RbAlTe2 (C2/c)

This crystal was modelled from CsVSe2 (C2/c; itself a constructed crystal) by replacing Se by Te, then replacing V by Al, then replacing Cs by Rb.

Structure relaxed by r2SCAN in our DFT code. Also run on that structure: the hybrid HSE06 (VASP). Relaxed separately: PBEsol (our DFT code) and the machine-learned potential SevenNet-l3i5.

Computing times, on virtual CPUs of a shared AMD EPYC server
Method | k-points | One run
r2SCAN (our DFT code) | 4×4×4 | 71 s on 1 CPU
PBEsol (our DFT code) | 4×4×4 | 41 s on 1 CPU
r2SCAN+D3(BJ) (our DFT code) | 4×4×4 | 32 s on 1 CPU
mBEEF (VASP) | 4×4×4 | not given
LC-ωPBE (our DFT code) | 2×2×2 | 76 s on 1 CPU
HSE06 (VASP) | 2×2×2 | not given
SevenNet-l3i5 | n/a | under 1 s on 1 CPU
One run is the wall time to compute the 8-atom cell from scratch, at fixed geometry with those k-points, plus any analysis of its bands, orbitals and charges, which differs between methods.

Spin-orbit coupling is left out of the properties listed below, though the crystal holds Te.

{"space_group": "C2/c (No. 15)", "abc_angstrom": [8.508, 12.638, 6.575], "angles": [90, 116.92, 90], "sites": [["Al", "4e", 0, 0.5042, 0.25], ["Te", "8f", 0.1925, 0.386, 0.1201], ["Rb", "4e", 0, 0.1328, 0.25]]}

Rb has 6 Te at 3.77 to 3.91 Å; Al has 4 Te at 2.63 Å.

Property | Method and value
Band gap (eV) | r2SCAN gives 2.36, HSE06 gives 2.73, PBEsol gives 1.87
Formation energy (eV/atom) | r2SCAN gives −0.974, PBEsol gives −0.760, SevenNet-l3i5 gives −0.846
Volume per atom (Å³) | r2SCAN gives 39.40, PBEsol gives 37.32, SevenNet-l3i5 gives 41.00
Mean static permittivity | r2SCAN gives 8.9, PBEsol gives 9.8
Bulk modulus (GPa) | SevenNet-l3i5 gives 9
Harmonic-mean electron mass (m_e) | r2SCAN gives 0.747, PBEsol gives 0.760

In r2SCAN the gap is indirect; the valence edge is mainly Te p. LC-ωPBE typically makes a semiconductor's gap 4.5 eV too wide. The hybrid LC-ωPBE in our DFT code disagrees on the band gap, giving 7.17 eV.

At 0 K, r2SCAN finds a vibration that is very soft or unstable, though PBEsol in the program VASP finds no imaginary vibration at the zone centre.